Relaxed crystal structures

TmMoO4Cl (C2/m), relaxed in r2SCAN:
{"group": "C2/m", "cell": {"a": 10.125, "b": 7.133, "c": 6.778, "beta": 107.6}, "sites": [["Tm", "4i", 0.2228, 0, 0.1119], ["Mo", "4i", 0.3627, 0, 0.7317], ["O", "4i", 0.2957, 0, 0.4631], ["O", "4i", 0.4558, 0, 0.1972], ["O", "8j", 0.201, 0.3077, 0.1545], ["Cl", "4i", 0.0097, 0, 0.7653]]}

NaTmO2 (R-3m), relaxed in r2SCAN:
{"group": "R-3m", "cell": {"a": 3.333, "c": 16.393}, "sites": [["Tm", "3a", 0, 0, 0], ["Na", "3b", 0, 0, 0.5], ["O", "6c", 0, 0, 0.2631]]}

Tm2MgO4 (Fd-3m), relaxed in r2SCAN:
{"group": "Fd-3m", "origin": 2, "cell": {"a": 9.141}, "sites": [["Mg", "8a", 0.125, 0.125, 0.125], ["Tm", "16d", 0.5, 0.5, 0.5], ["O", "32e", 0.2564, 0.2564, 0.2564]]}

K3TmO3 (C2/m), relaxed in r2SCAN:
{"group": "C2/m", "cell": {"a": 7.353, "b": 11.791, "c": 6.814, "beta": 97.63}, "sites": [["K", "4g", 0, 0.2558, 0], ["K", "4h", 0, 0.2041, 0.5], ["K", "4i", 0.6363, 0, 0.367], ["Tm", "4i", 0.1844, 0, 0.1446], ["O", "8j", 0.3168, 0.1423, 0.2674], ["O", "4i", 0.1001, 0, 0.8298]]}

Cs2NaTmO3 (C2/m), relaxed in r2SCAN:
{"group": "C2/m", "cell": {"a": 6.738, "b": 11.337, "c": 8.444, "beta": 107.23}, "sites": [["Cs", "4g", 0, 0.2995, 0], ["Na", "4h", 0, 0.245, 0.5], ["Cs", "4i", 0.6686, 0, 0.3599], ["Tm", "4i", 0.1081, 0, 0.1922], ["O", "8j", 0.1994, 0.1472, 0.3405], ["O", "4i", 0.2055, 0, 0.9724]]}

Na2TmScO4 (R-3m), relaxed in r2SCAN:
{"group": "R-3m", "cell": {"a": 3.247, "c": 32.576}, "sites": [["Tm", "3a", 0, 0, 0], ["Sc", "3b", 0, 0, 0.5], ["Na", "6c", 0, 0, 0.2483], ["O", "6c", 0, 0, 0.1337], ["O", "6c", 0, 0, 0.3697]]}

Tm2O3 (R-3c), relaxed in r2SCAN:
{"group": "R-3c", "cell": {"a": 5.656, "c": 14.842}, "sites": [["Tm", "12c", 0, 0, 0.3576], ["O", "18e", 0.2939, 0, 0.25]]}

TmScO3 (R32), relaxed in r2SCAN:
{"group": "R32", "cell": {"a": 5.503, "c": 14.497}, "sites": [["Tm", "6c", 0, 0, 0.1082], ["Sc", "6c", 0, 0, 0.3946], ["O", "9d", 0.3089, 0, 0], ["O", "9e", 0.7155, 0, 0.5]]}

TmInO3 (R32), relaxed in r2SCAN:
{"group": "R32", "cell": {"a": 5.56, "c": 14.889}, "sites": [["Tm", "6c", 0, 0, 0.1073], ["In", "6c", 0, 0, 0.3943], ["O", "9d", 0.3003, 0, 0], ["O", "9e", 0.7073, 0, 0.5]]}

Tm3ScO6 (R3), relaxed in r2SCAN:
{"group": "R3", "cell": {"a": 5.576, "c": 14.655}, "sites": [["Tm", "3a", 0, 0, 0.108], ["Tm", "3a", 0, 0, 0.8919], ["Tm", "3a", 0, 0, 0.3901], ["Sc", "3a", 0, 0, 0.604], ["O", "9b", 0.3104, 0.0195, -0.0002], ["O", "9b", 0.714, 0.0056, 0.5021]]}

TmLuO3 (R32), relaxed in r2SCAN:
{"group": "R32", "cell": {"a": 5.653, "c": 14.874}, "sites": [["Tm", "6c", 0, 0, 0.1075], ["Lu", "6c", 0, 0, 0.3927], ["O", "9d", 0.2938, 0, 0], ["O", "9e", 0.7056, 0, 0.5]]}

Li2TmScO4 (R-3m), relaxed in r2SCAN:
{"group": "R-3m", "cell": {"a": 3.192, "c": 29.619}, "sites": [["Tm", "3a", 0, 0, 0], ["Sc", "3b", 0, 0, 0.5], ["Li", "6c", 0, 0, 0.2481], ["O", "6c", 0, 0, 0.1299], ["O", "6c", 0, 0, 0.374]]}

Tm2LuScO6 (R3), relaxed in r2SCAN:
{"group": "R3", "cell": {"a": 5.575, "c": 14.685}, "sites": [["Tm", "3a", 0, 0, 0.108], ["Tm", "3a", 0, 0, 0.8922], ["Lu", "3a", 0, 0, 0.3906], ["Sc", "3a", 0, 0, 0.6041], ["O", "9b", 0.3105, 0.0196, -0.0001], ["O", "9b", 0.7134, 0.0055, 0.5024]]}

TmLuO3 (R32), relaxed in PBEsol:
{"group": "R32", "cell": {"a": 5.624, "c": 14.74}, "sites": [["Tm", "6c", 0, 0, 0.1078], ["Lu", "6c", 0, 0, 0.3923], ["O", "9d", 0.2937, 0, 0], ["O", "9e", 0.7073, 0, 0.5]]}
